Relaxed structures from a DFT study of interstitial Cu at the antiphase boundary on (110) in SiC (F-43m)

They can include metastable forms and reference structures, such as a clean host or a free molecule. Learned potentials proposed many of the starting structures, and made any amorphous part.

A guest at one site (C176CuSi176, charge +1), relaxed in r2SCAN:
353
Lattice="6.1609 -8.7129 0 6.1609 8.7129 0 0 0 34.0665" pbc="T T T"
Si 4.537 -6.333 0.582
Si 7.785 -6.333 0.582
C 6.161 -5.198 0.606
Si 1.549 -1.987 0.66
Si 4.619 -1.969 0.653
Si 7.703 -1.969 0.653
Si 10.772 -1.987 0.66
C 3.082 -0.888 0.67
C 6.161 -0.886 0.675
C 9.239 -0.888 0.67
Si 4.635 2.377 0.667
Si 7.686 2.377 0.667
C 3.105 3.485 0.67
C 6.161 3.475 0.677
C 9.216 3.485 0.67
C 6.161 7.806 0.658
Si 6.161 -8.628 2.226
Cu 6.161 -6.317 2.222
Si 3.075 -4.149 2.225
Si 9.247 -4.149 2.225
Si 6.161 -4.03 2.226
C 4.601 -3.039 2.209
C 7.721 -3.039 2.209
Si 3.111 0.183 2.225
Si 6.161 0.2 2.225
Si 9.211 0.183 2.225
C 1.602 1.249 2.207
C 10.719 1.249 2.207
C 4.628 1.293 2.208
C 7.694 1.293 2.208
Si 6.161 4.561 2.225
C 4.621 5.652 2.209
C 7.701 5.652 2.209
Si 4.636 2.378 3.748
Si 7.686 2.378 3.748
Si 4.534 -6.331 3.836
Si 7.788 -6.331 3.836
Si 1.549 -1.986 3.756
Si 4.618 -1.968 3.762
Si 7.703 -1.968 3.762
Si 10.772 -1.986 3.756
C 3.082 -0.889 3.788
C 6.161 -0.887 3.783
C 9.24 -0.889 3.788
C 3.107 3.485 3.789
C 6.161 3.473 3.781
C 9.215 3.485 3.789
C 6.161 7.805 3.801
C 6.161 -5.201 3.853
C 4.617 -3.06 5.271
C 7.704 -3.06 5.271
Si 6.161 0.208 5.343
C 1.547 1.276 5.294
C 4.621 1.291 5.262
C 7.7 1.291 5.262
C 10.775 1.276 5.294
Si 6.161 4.564 5.344
C 4.622 5.648 5.269
C 7.699 5.648 5.269
Si 6.161 -8.51 5.351
Si 3.075 -4.138 5.356
Si 6.161 -4.125 5.377
Si 9.247 -4.138 5.356
Si 3.091 0.198 5.353
Si 9.23 0.198 5.353
Si 4.62 -6.337 6.816
Si 7.701 -6.337 6.816
Si 1.539 -1.984 6.799
Si 4.621 -1.982 6.804
Si 7.7 -1.982 6.804
Si 10.782 -1.984 6.799
Si 4.622 2.371 6.795
Si 7.7 2.371 6.795
C 6.161 -5.242 6.933
C 3.082 -0.893 6.927
C 6.161 -0.888 6.921
C 9.24 -0.893 6.927
C 3.081 3.468 6.922
C 6.161 3.466 6.919
C 9.24 3.468 6.922
C 6.161 7.824 6.923
C 6.161 -4.558 8.418
C 3.08 -0.201 8.409
C 6.161 -0.201 8.407
C 9.241 -0.201 8.409
C 3.08 4.156 8.408
C 6.161 4.154 8.405
C 9.241 4.156 8.408
C 6.161 8.512 8.408
Si 4.621 -3.466 8.548
Si 7.7 -3.466 8.548
Si 4.621 0.891 8.543
Si 7.701 0.891 8.543
Si 4.621 5.246 8.544
Si 7.7 5.246 8.544
Si 1.54 0.889 8.551
Si 10.781 0.889 8.551
Si 6.161 -5.659 9.999
Si 3.08 -1.302 9.994
Si 6.161 -1.301 9.993
Si 9.241 -1.302 9.994
Si 3.081 3.054 9.994
Si 6.161 3.054 9.991
Si 9.241 3.054 9.994
Si 6.161 7.41 9.993
C 4.62 -2.382 10.063
C 7.701 -2.382 10.063
C 1.54 1.973 10.066
C 4.62 1.973 10.06
C 7.701 1.973 10.06
C 10.781 1.973 10.066
C 4.621 6.329 10.061
C 7.701 6.329 10.061
C 6.161 -4.561 11.54
C 3.08 -0.205 11.538
C 6.161 -0.204 11.537
C 9.241 -0.205 11.538
C 3.08 4.152 11.538
C 6.161 4.151 11.536
C 9.241 4.152 11.538
C 6.161 8.508 11.538
Si 4.62 -3.475 11.58
Si 7.701 -3.475 11.58
Si 1.54 0.881 11.581
Si 4.62 0.881 11.578
Si 7.701 0.881 11.578
Si 10.781 0.881 11.581
Si 4.621 5.238 11.578
Si 7.701 5.238 11.578
Si 6.161 -5.655 13.095
C 4.621 -2.385 13.106
C 7.701 -2.385 13.106
Si 3.08 -1.299 13.093
Si 6.161 -1.298 13.093
Si 9.241 -1.299 13.093
C 1.54 1.971 13.107
C 4.62 1.971 13.105
C 7.701 1.971 13.105
C 10.781 1.971 13.107
Si 3.08 3.058 13.093
Si 6.161 3.058 13.092
Si 9.241 3.058 13.093
C 4.62 6.327 13.105
C 7.701 6.327 13.105
Si 6.161 7.414 13.093
C 6.161 -4.563 14.632
Si 4.621 -3.474 14.641
Si 7.701 -3.474 14.641
C 3.08 -0.207 14.631
C 6.161 -0.207 14.631
C 9.241 -0.207 14.631
Si 1.54 0.882 14.642
Si 4.62 0.882 14.641
Si 7.701 0.882 14.641
Si 10.781 0.882 14.642
C 3.08 4.15 14.631
C 6.161 4.15 14.63
C 9.241 4.15 14.631
Si 4.62 5.238 14.641
Si 7.701 5.238 14.641
C 6.161 8.506 14.631
Si 6.161 -5.654 16.176
C 4.62 -2.385 16.174
C 7.701 -2.385 16.174
Si 3.08 -1.298 16.176
Si 6.161 -1.298 16.176
Si 9.241 -1.298 16.176
C 1.54 1.971 16.174
C 4.62 1.971 16.173
C 7.701 1.971 16.173
C 10.781 1.971 16.174
Si 3.08 3.059 16.176
Si 6.161 3.059 16.175
Si 9.241 3.059 16.176
C 4.62 6.327 16.173
C 7.701 6.327 16.173
Si 6.161 7.415 16.176
C 6.161 -4.563 17.716
Si 4.62 -3.474 17.71
Si 7.701 -3.474 17.71
C 3.08 -0.207 17.716
C 6.161 -0.207 17.716
C 9.241 -0.207 17.716
Si 1.54 0.882 17.71
Si 4.62 0.882 17.71
Si 7.701 0.882 17.71
Si 10.781 0.882 17.71
C 3.08 4.15 17.716
C 6.161 4.15 17.716
C 9.241 4.15 17.716
Si 4.62 5.238 17.71
Si 7.701 5.238 17.71
C 6.161 8.506 17.716
C 4.62 -2.386 19.242
C 7.701 -2.386 19.242
C 1.54 1.971 19.242
C 4.62 1.971 19.242
C 7.701 1.971 19.242
C 10.781 1.971 19.242
C 4.62 6.327 19.242
C 7.701 6.327 19.242
Si 6.161 -5.655 19.258
Si 3.08 -1.299 19.258
Si 6.161 -1.299 19.258
Si 9.241 -1.299 19.258
Si 3.08 3.058 19.258
Si 6.161 3.058 19.258
Si 9.241 3.058 19.258
Si 6.161 7.414 19.258
C 6.161 -4.561 20.809
Si 4.62 -3.475 20.772
Si 7.701 -3.475 20.772
C 3.08 -0.205 20.809
C 6.161 -0.205 20.809
C 9.241 -0.205 20.809
Si 1.54 0.881 20.772
Si 4.62 0.881 20.772
Si 7.701 0.881 20.772
Si 10.781 0.881 20.772
C 3.08 4.152 20.809
C 6.161 4.151 20.809
C 9.241 4.152 20.809
Si 4.62 5.238 20.772
Si 7.701 5.238 20.772
C 6.161 8.508 20.809
C 4.62 -2.383 22.285
C 7.701 -2.383 22.285
C 1.54 1.973 22.285
C 4.62 1.974 22.285
C 7.701 1.974 22.285
C 10.781 1.973 22.285
C 4.62 6.33 22.285
C 7.701 6.33 22.285
Si 6.161 -5.658 22.357
Si 3.08 -1.302 22.358
Si 6.161 -1.302 22.358
Si 9.241 -1.302 22.358
Si 3.08 3.054 22.358
Si 6.161 3.054 22.358
Si 9.241 3.054 22.358
Si 6.161 7.411 22.358
Si 4.621 -3.465 23.805
Si 7.701 -3.465 23.805
Si 1.54 0.891 23.804
Si 4.62 0.891 23.805
Si 7.701 0.891 23.805
Si 10.781 0.891 23.804
Si 4.62 5.247 23.805
Si 7.701 5.247 23.805
C 6.161 -4.558 23.937
C 3.08 -0.201 23.938
C 6.161 -0.201 23.938
C 9.241 -0.201 23.938
C 3.08 4.155 23.938
C 6.161 4.155 23.939
C 9.241 4.155 23.938
C 6.161 8.511 23.938
C 6.161 -5.245 25.421
C 3.08 -0.889 25.422
C 6.161 -0.889 25.423
C 9.241 -0.889 25.422
C 3.08 3.467 25.423
C 6.161 3.467 25.424
C 9.241 3.467 25.423
C 6.161 7.823 25.422
Si 4.62 -6.339 25.547
Si 7.701 -6.339 25.547
Si 1.54 -1.983 25.549
Si 4.621 -1.982 25.548
Si 7.701 -1.982 25.548
Si 10.781 -1.983 25.549
Si 4.62 2.374 25.55
Si 7.701 2.374 25.55
Si 6.161 -8.502 26.995
Si 3.08 -4.145 26.996
Si 6.161 -4.145 26.993
Si 9.241 -4.145 26.996
Si 3.08 0.211 26.996
Si 6.161 0.211 26.997
Si 9.241 0.211 26.996
Si 6.161 4.567 26.998
C 4.62 -3.064 27.075
C 7.701 -3.064 27.075
C 1.54 1.291 27.073
C 4.62 1.292 27.077
C 7.701 1.292 27.077
C 10.781 1.291 27.073
C 4.621 5.648 27.076
C 7.701 5.648 27.076
C 6.161 -5.243 28.547
Si 4.62 -6.329 28.577
Si 7.701 -6.329 28.577
Si 1.54 -1.973 28.583
Si 4.62 -1.972 28.581
Si 7.701 -1.972 28.581
Si 10.781 -1.973 28.583
C 3.08 -0.886 28.552
C 6.161 -0.885 28.553
C 9.241 -0.886 28.552
Si 4.621 2.384 28.584
Si 7.701 2.384 28.584
C 3.08 3.47 28.552
C 6.161 3.47 28.554
C 9.241 3.47 28.552
C 6.161 7.826 28.552
Si 6.161 -8.506 30.094
Si 3.08 -4.149 30.096
Si 6.161 -4.148 30.087
Si 9.242 -4.149 30.096
C 4.621 -3.062 30.118
C 7.701 -3.062 30.118
Si 3.081 0.207 30.095
Si 6.161 0.208 30.098
Si 9.24 0.207 30.095
C 1.54 1.293 30.113
C 4.62 1.295 30.123
C 7.701 1.295 30.123
C 10.781 1.293 30.113
Si 6.161 4.562 30.1
C 4.621 5.65 30.121
C 7.701 5.65 30.121
Si 4.62 -6.329 31.631
Si 7.702 -6.329 31.631
C 6.161 -5.241 31.636
Si 1.54 -1.974 31.647
Si 4.62 -1.972 31.642
Si 7.701 -1.972 31.642
Si 10.782 -1.974 31.647
C 3.081 -0.887 31.644
C 6.161 -0.884 31.648
C 9.24 -0.887 31.644
C 3.08 3.471 31.648
C 9.241 3.471 31.648
C 6.161 7.829 31.646
Si 4.622 2.381 31.651
Si 7.7 2.381 31.651
C 6.161 3.471 31.651
Si 6.161 -8.514 33.183
Si 3.075 -4.143 33.178
Si 6.161 -4.131 33.155
Si 9.246 -4.143 33.178
C 4.618 -3.058 33.187
C 7.704 -3.058 33.187
Si 3.09 0.194 33.181
Si 6.161 0.203 33.189
Si 9.231 0.194 33.181
C 1.546 1.28 33.168
C 4.621 1.293 33.197
C 7.7 1.293 33.197
C 10.775 1.28 33.168
Si 6.161 4.56 33.189
C 4.622 5.651 33.19
C 7.7 5.651 33.19

A guest at one site (C176CuSi176, charge +1), relaxed in r2SCAN:
353
Lattice="6.1609 -8.7129 0 6.1609 8.7129 0 0 0 34.0665" pbc="T T T"
Si 4.621 -6.327 0.682
Si 7.701 -6.327 0.683
C 6.161 -5.238 0.686
Si 1.54 -1.971 0.683
Si 4.621 -1.971 0.683
Si 7.701 -1.971 0.682
Si 10.782 -1.971 0.682
C 3.08 -0.882 0.687
C 6.161 -0.882 0.686
C 9.241 -0.882 0.685
Si 4.621 2.386 0.683
Si 7.701 2.386 0.682
C 3.08 3.475 0.686
C 6.161 3.474 0.686
C 9.241 3.474 0.686
C 6.161 7.831 0.686
Si 6.161 -8.503 2.23
Si 3.08 -4.147 2.23
Si 6.161 -4.146 2.231
Si 9.241 -4.146 2.23
C 4.621 -3.06 2.212
C 7.701 -3.059 2.211
Si 3.081 0.21 2.231
Si 6.161 0.21 2.23
Si 9.241 0.21 2.23
C 1.54 1.297 2.212
C 4.621 1.297 2.212
C 7.701 1.297 2.211
C 10.782 1.297 2.211
Si 6.161 4.566 2.231
C 4.621 5.654 2.211
C 7.701 5.653 2.212
Si 4.621 -6.326 3.744
Si 7.701 -6.326 3.744
Si 1.54 -1.97 3.744
Si 4.621 -1.97 3.744
Si 7.701 -1.97 3.744
Si 10.782 -1.97 3.744
Si 4.621 2.387 3.744
Si 7.701 2.387 3.744
C 6.161 -5.24 3.779
C 3.081 -0.884 3.779
C 6.161 -0.884 3.779
C 9.241 -0.884 3.779
C 3.081 3.473 3.779
C 6.161 3.473 3.779
C 9.241 3.473 3.779
C 6.161 7.829 3.779
Si 6.161 -8.5 5.33
Si 3.081 -4.143 5.33
Si 6.161 -4.143 5.33
Si 9.241 -4.143 5.33
C 4.621 -3.062 5.255
C 7.701 -3.062 5.255
Si 3.081 0.213 5.33
Si 6.161 0.213 5.33
Si 9.241 0.213 5.33
C 1.54 1.294 5.255
C 4.621 1.294 5.255
C 7.701 1.294 5.255
C 10.782 1.294 5.255
Si 6.161 4.57 5.33
C 4.621 5.651 5.255
C 7.701 5.65 5.255
Si 4.621 -6.336 6.777
Si 7.701 -6.336 6.777
Si 1.54 -1.98 6.777
Si 4.621 -1.98 6.777
Si 7.701 -1.98 6.777
Si 10.782 -1.98 6.777
Si 4.621 2.377 6.777
Si 7.701 2.376 6.777
C 6.161 -5.244 6.908
C 3.081 -0.887 6.908
C 6.161 -0.887 6.908
C 9.241 -0.887 6.908
C 3.081 3.469 6.908
C 6.161 3.469 6.908
C 9.241 3.469 6.908
C 6.161 7.826 6.908
C 6.161 -4.556 8.393
C 3.081 -0.2 8.392
C 6.161 -0.2 8.393
C 9.242 -0.2 8.393
C 3.081 4.157 8.392
C 6.161 4.157 8.393
C 9.242 4.157 8.393
C 6.161 8.513 8.393
Si 4.621 -3.463 8.521
Si 7.701 -3.463 8.521
Si 1.54 0.894 8.52
Si 4.621 0.894 8.52
Si 7.701 0.894 8.521
Si 10.782 0.894 8.521
Si 7.701 5.25 8.521
Si 4.621 5.25 8.521
Si 6.161 -5.656 9.968
C 4.621 -2.381 10.045
C 7.701 -2.38 10.046
Si 3.081 -1.3 9.967
Si 6.161 -1.3 9.968
Si 9.242 -1.3 9.969
C 1.54 1.976 10.045
C 4.621 1.976 10.045
C 7.701 1.976 10.046
C 10.782 1.976 10.046
Si 3.081 3.057 9.968
Si 6.161 3.057 9.968
Si 9.242 3.056 9.968
C 4.621 6.332 10.046
C 7.701 6.332 10.045
Si 6.161 7.413 9.968
C 6.161 -4.559 11.522
C 3.081 -0.203 11.52
C 6.161 -0.203 11.522
C 9.242 -0.203 11.523
C 3.081 4.154 11.521
C 6.161 4.154 11.522
C 9.242 4.153 11.522
C 6.161 8.51 11.522
Si 4.621 -3.473 11.553
Si 7.701 -3.473 11.554
Si 1.54 0.883 11.552
Si 4.621 0.883 11.552
Si 7.701 0.883 11.554
Si 10.782 0.883 11.554
Si 4.621 5.24 11.554
Si 7.701 5.24 11.553
Si 6.161 -5.653 13.067
C 4.621 -2.383 13.089
C 7.701 -2.383 13.09
Si 3.081 -1.297 13.065
Si 6.161 -1.297 13.067
Si 9.242 -1.296 13.069
C 1.54 1.974 13.087
C 4.621 1.974 13.087
C 7.701 1.973 13.09
C 10.782 1.973 13.09
Si 3.081 3.06 13.067
Si 6.161 3.06 13.067
Si 9.242 3.06 13.068
C 4.621 6.33 13.09
C 7.701 6.329 13.089
Si 6.161 7.416 13.067
C 6.161 -4.561 14.615
Si 4.621 -3.472 14.615
Si 7.701 -3.472 14.617
C 3.081 -0.204 14.611
C 6.161 -0.204 14.615
C 9.242 -0.204 14.617
Si 1.54 0.884 14.612
Si 4.621 0.884 14.612
Si 7.702 0.884 14.618
Si 10.782 0.884 14.618
C 3.081 4.153 14.615
C 6.161 4.152 14.615
C 9.242 4.152 14.616
Si 4.621 5.241 14.617
Si 7.701 5.241 14.615
C 6.161 8.508 14.615
Si 3.081 -1.296 16.144
Si 3.081 3.062 16.149
Si 6.16 -5.651 16.15
C 4.621 -2.383 16.157
C 7.702 -2.383 16.159
Si 6.161 -1.295 16.151
Si 9.242 -1.294 16.154
C 1.54 1.974 16.152
C 4.621 1.974 16.152
C 7.701 1.973 16.161
C 10.782 1.973 16.161
Si 6.162 3.062 16.15
Si 9.242 3.061 16.153
C 4.62 6.33 16.159
C 7.702 6.33 16.157
Si 6.161 7.417 16.151
C 6.16 -4.558 17.698
Si 4.621 -3.473 17.684
Si 7.702 -3.472 17.687
C 3.081 -0.204 17.694
C 6.161 -0.204 17.702
C 9.242 -0.204 17.705
Si 1.539 0.883 17.673
Si 4.622 0.883 17.673
Si 7.702 0.886 17.691
Si 10.781 0.886 17.691
C 3.081 4.151 17.701
C 6.162 4.154 17.698
C 9.242 4.151 17.703
Si 4.621 5.241 17.687
Si 7.701 5.24 17.684
C 6.161 8.509 17.702
Si 6.151 -5.641 19.236
C 4.623 -2.387 19.226
C 7.703 -2.384 19.227
Si 3.081 -1.313 19.214
Si 6.166 -1.303 19.232
Si 9.241 -1.294 19.243
C 1.533 1.987 19.207
C 4.628 1.987 19.207
C 7.702 1.973 19.234
C 10.781 1.973 19.234
Si 3.081 3.066 19.236
Si 6.171 3.072 19.236
Si 9.241 3.063 19.243
C 4.62 6.329 19.227
C 7.699 6.326 19.226
Si 6.156 7.41 19.232
C 3.081 -0.24 20.74
Si 1.457 0.889 20.688
Si 4.704 0.889 20.688
C 6.158 -4.556 20.799
Si 4.622 -3.477 20.753
Si 7.692 -3.461 20.758
C 6.185 -0.216 20.799
C 9.241 -0.206 20.806
Si 7.715 0.889 20.767
Si 10.768 0.889 20.767
C 3.081 4.174 20.785
C 6.164 4.156 20.799
C 9.241 4.154 20.803
Si 7.7 5.236 20.753
Si 4.63 5.252 20.758
C 6.137 8.496 20.799
C 4.64 -2.405 22.285
C 7.703 -2.384 22.284
Cu 3.08 0.895 22.34
C 1.472 2.02 22.285
C 4.689 2.019 22.285
C 7.709 1.976 22.288
C 10.774 1.976 22.288
C 4.619 6.328 22.284
C 7.682 6.308 22.285
Si 6.127 -5.629 22.364
Si 3.081 -1.415 22.38
Si 6.169 -1.305 22.358
Si 9.241 -1.298 22.36
Si 6.194 3.084 22.364
Si 9.241 3.063 22.361
Si 3.081 3.185 22.366
Si 6.153 7.408 22.358
Si 4.621 -3.463 23.832
Si 7.689 -3.444 23.826
Si 7.718 0.898 23.819
Si 10.765 0.898 23.819
Si 7.701 5.25 23.832
Si 4.633 5.269 23.826
C 9.241 -0.204 23.946
Si 1.44 0.892 23.905
Si 4.721 0.892 23.905
C 9.241 4.158 23.947
C 6.158 -4.55 23.956
C 3.081 -0.258 24.014
C 6.196 -0.224 23.951
C 3.081 4.189 23.968
C 6.164 4.163 23.956
C 6.125 8.489 23.951
C 6.156 -5.236 25.443
C 6.164 -0.893 25.447
C 9.241 -0.886 25.436
C 3.08 3.469 25.43
C 6.166 3.476 25.443
C 9.241 3.471 25.436
C 6.158 7.82 25.447
C 3.08 -0.901 25.489
Si 4.619 -6.336 25.573
Si 7.694 -6.318 25.599
Si 1.538 -1.987 25.588
Si 4.623 -1.987 25.588
Si 7.703 -1.979 25.58
Si 10.78 -1.979 25.58
Si 4.628 2.395 25.599
Si 7.703 2.377 25.573
Si 6.158 -8.498 27.031
Si 3.08 -4.146 27.028
Si 6.159 -4.143 27.033
Si 9.241 -4.143 27.033
Si 3.08 0.216 27.049
Si 6.163 0.215 27.031
Si 9.241 0.214 27.024
Si 6.162 4.57 27.033
C 4.622 -3.066 27.102
C 7.703 -3.064 27.095
C 1.54 1.299 27.103
C 4.621 1.299 27.103
C 7.702 1.296 27.092
C 10.781 1.296 27.092
C 4.619 5.649 27.095
C 7.7 5.647 27.102
Si 4.62 -6.327 28.614
Si 7.7 -6.325 28.623
C 6.161 -5.241 28.575
Si 1.54 -1.971 28.618
Si 4.621 -1.971 28.618
Si 7.702 -1.97 28.614
Si 10.781 -1.97 28.614
C 3.08 -0.884 28.583
C 6.161 -0.884 28.572
C 9.241 -0.883 28.569
Si 4.621 2.388 28.623
Si 7.702 2.386 28.614
C 3.08 3.472 28.575
C 6.161 3.472 28.575
C 9.241 3.472 28.572
C 6.161 7.829 28.572
Si 6.16 -8.503 30.131
Si 3.08 -4.147 30.13
Si 6.161 -4.146 30.132
Si 9.241 -4.145 30.132
C 4.621 -3.06 30.143
C 7.701 -3.059 30.14
Si 3.08 0.209 30.138
Si 6.161 0.21 30.131
Si 9.241 0.21 30.129
C 1.54 1.296 30.144
C 4.621 1.296 30.144
C 7.701 1.297 30.139
C 10.782 1.297 30.139
Si 6.161 4.567 30.132
C 4.621 5.654 30.14
C 7.701 5.653 30.143
Si 4.621 -6.327 31.678
Si 7.701 -6.327 31.681
C 6.161 -5.238 31.667
Si 1.54 -1.971 31.681
Si 4.621 -1.971 31.681
Si 7.701 -1.97 31.679
Si 10.782 -1.97 31.679
C 3.08 -0.882 31.671
C 6.161 -0.882 31.667
C 9.241 -0.882 31.666
Si 4.621 2.386 31.681
Si 7.701 2.385 31.678
C 3.08 3.475 31.667
C 6.161 3.474 31.667
C 9.241 3.474 31.666
C 6.161 7.831 31.667
Si 6.161 -8.504 33.214
Si 3.08 -4.148 33.214
Si 6.161 -4.147 33.214
Si 9.241 -4.147 33.214
C 4.621 -3.06 33.21
C 7.701 -3.059 33.209
Si 3.08 0.209 33.216
Si 6.161 0.209 33.214
Si 9.241 0.209 33.213
C 1.54 1.297 33.211
C 4.621 1.297 33.211
C 7.701 1.297 33.209
C 10.782 1.297 33.209
Si 6.161 4.565 33.214
C 4.621 5.653 33.209
C 7.701 5.653 33.21
